Relaxed structures: K2SrH2Br2

In K2SrH2Br2 at 4 GPa, every Br atom was replaced by Cl or I. Each began in the structure of K2SrH2Br2, and the atoms and the lattice relaxed at 4 GPa within its symmetry.

K2SrH2Br2 (P4/mmm), at 4 GPa, relaxed in PBE+D3(BJ) (Quantum ESPRESSO):
{"group": "P4/mmm", "cell": {"a": 4.422, "c": 9.157}, "sites": [["Br", "2g", 0, 0, 0.1805], ["H", "2e", 0, 0.5, 0.5], ["K", "2h", 0.5, 0.5, 0.2555], ["Sr", "1b", 0, 0, 0.5]]}

K2SrH2Cl2 (P4/mmm), at 4 GPa, relaxed in PBE+D3(BJ) (Quantum ESPRESSO):
{"group": "P4/mmm", "cell": {"a": 4.353, "c": 8.742}, "sites": [["Cl", "2g", 0, 0, 0.1814], ["H", "2e", 0, 0.5, 0.5], ["K", "2h", 0.5, 0.5, 0.2401], ["Sr", "1b", 0, 0, 0.5]]}

K2SrH2Cl2 (P4/mmm), at 4 GPa, relaxed in r2SCAN+D3(BJ) (GPAW):
{"group": "P4/mmm", "cell": {"a": 4.363, "c": 8.798}, "sites": [["Cl", "2g", 0, 0, 0.1825], ["H", "2e", 0, 0.5, 0.5], ["K", "2h", 0.5, 0.5, 0.2413], ["Sr", "1b", 0, 0, 0.5]]}

K2SrH2I2 (P4/mmm), at 4 GPa, relaxed in PBE+D3(BJ) (Quantum ESPRESSO):
{"group": "P4/mmm", "cell": {"a": 4.512, "c": 9.818}, "sites": [["H", "2e", 0, 0.5, 0.5], ["I", "2g", 0, 0, 0.1805], ["K", "2h", 0.5, 0.5, 0.2838], ["Sr", "1b", 0, 0, 0.5]]}

K2SrH2I2 (P4/mmm), at 4 GPa, relaxed in r2SCAN+D3(BJ) (GPAW):
{"group": "P4/mmm", "cell": {"a": 4.535, "c": 9.91}, "sites": [["H", "2e", 0, 0.5, 0.5], ["I", "2g", 0, 0, 0.1821], ["K", "2h", 0.5, 0.5, 0.283], ["Sr", "1b", 0, 0, 0.5]]}
